Relaxed crystal structures

Cs2Cu2ZrS4 (C222), relaxed in r2SCAN+rVV10:
{"group": "C222", "cell": {"a": 5.738, "b": 13.876, "c": 5.742}, "sites": [["Cs", "4k", 0.25, 0.25, 0.2625], ["Cu", "2a", 0, 0, 0], ["Cu", "2c", 0.5, 0, 0.5], ["Zr", "2b", 0, 0.5, 0], ["S", "8l", 0.2512, 0.4078, 0.7501]]}

CsCuS3 (C2/c), relaxed in r2SCAN+rVV10:
{"group": "C2/c", "cell": {"a": 5.95, "b": 13.435, "c": 7.015, "beta": 118.85}, "sites": [["Cs", "4e", 0, 0.1564, 0.25], ["Cu", "4e", 0, 0.4942, 0.25], ["S", "4e", 0, 0.8254, 0.25], ["S", "8f", 0.1693, 0.4112, 0.0679]]}

CsCu3TiSe4 (P21/m), relaxed in r2SCAN+rVV10:
{"group": "P2_1/m", "cell": {"a": 5.773, "b": 7.68, "c": 10.146, "beta": 106.28}, "sites": [["Cs", "2e", 0.1988, 0.25, 0.3806], ["Cu", "2e", 0.6529, 0.25, 0.8032], ["Cu", "4f", 0.2814, 0.5103, 0.0026], ["Ti", "2e", 0.1467, 0.25, 0.7933], ["Se", "2e", 0.026, 0.25, 0.0067], ["Se", "2e", 0.8036, 0.25, 0.6042], ["Se", "4f", 0.3866, 0.5063, 0.7865]]}

CsCuScS3 (Cmcm), relaxed in r2SCAN+rVV10:
{"group": "Cmcm", "cell": {"a": 3.777, "b": 15.046, "c": 10.045}, "sites": [["Cs", "4c", 0, 0.2613, 0.25], ["Cu", "4c", 0, 0.5423, 0.25], ["Sc", "4a", 0, 0, 0], ["S", "4c", 0, 0.9571, 0.25], ["S", "8f", 0, 0.3874, 0.5508]]}

Cs2Cu2TiTe4 (C222), relaxed in r2SCAN+rVV10:
{"group": "C222", "cell": {"a": 6.146, "b": 15.213, "c": 6.143}, "sites": [["Cs", "4k", 0.25, 0.25, 0.2529], ["Cu", "2a", 0, 0, 0], ["Cu", "2c", 0.5, 0, 0.5], ["Ti", "2b", 0, 0.5, 0], ["Te", "8l", 0.2499, 0.4041, 0.7506]]}

CsCu3TiSe4 (P2), relaxed in r2SCAN+rVV10:
{"group": "P2", "cell": {"a": 5.606, "b": 5.607, "c": 8.141, "beta": 111.12}, "sites": [["Cs", "1b", 0, 0.25, 0.5], ["Ti", "1a", 0, -0.0118, 0], ["Cu", "1a", 0, 0.4883, 0], ["Cu", "1c", 0.5, -0.0116, 0], ["Cu", "1c", 0.5, 0.4911, 0], ["Se", "2e", 0.3433, 0.2338, 0.1898], ["Se", "2e", 0.8549, 0.7451, 0.1901]]}

CsCu3TiSe4 (P2), relaxed in r2SCAN:
{"group": "P2", "cell": {"a": 5.642, "b": 5.645, "c": 8.316, "beta": 110.78}, "sites": [["Cs", "1b", 0, 0.25, 0.5], ["Ti", "1a", 0, -0.0115, 0], ["Cu", "1a", 0, 0.4886, 0], ["Cu", "1c", 0.5, -0.0117, 0], ["Cu", "1c", 0.5, 0.4918, 0], ["Se", "2e", 0.3403, 0.2336, 0.1843], ["Se", "2e", 0.8527, 0.7457, 0.1849]]}
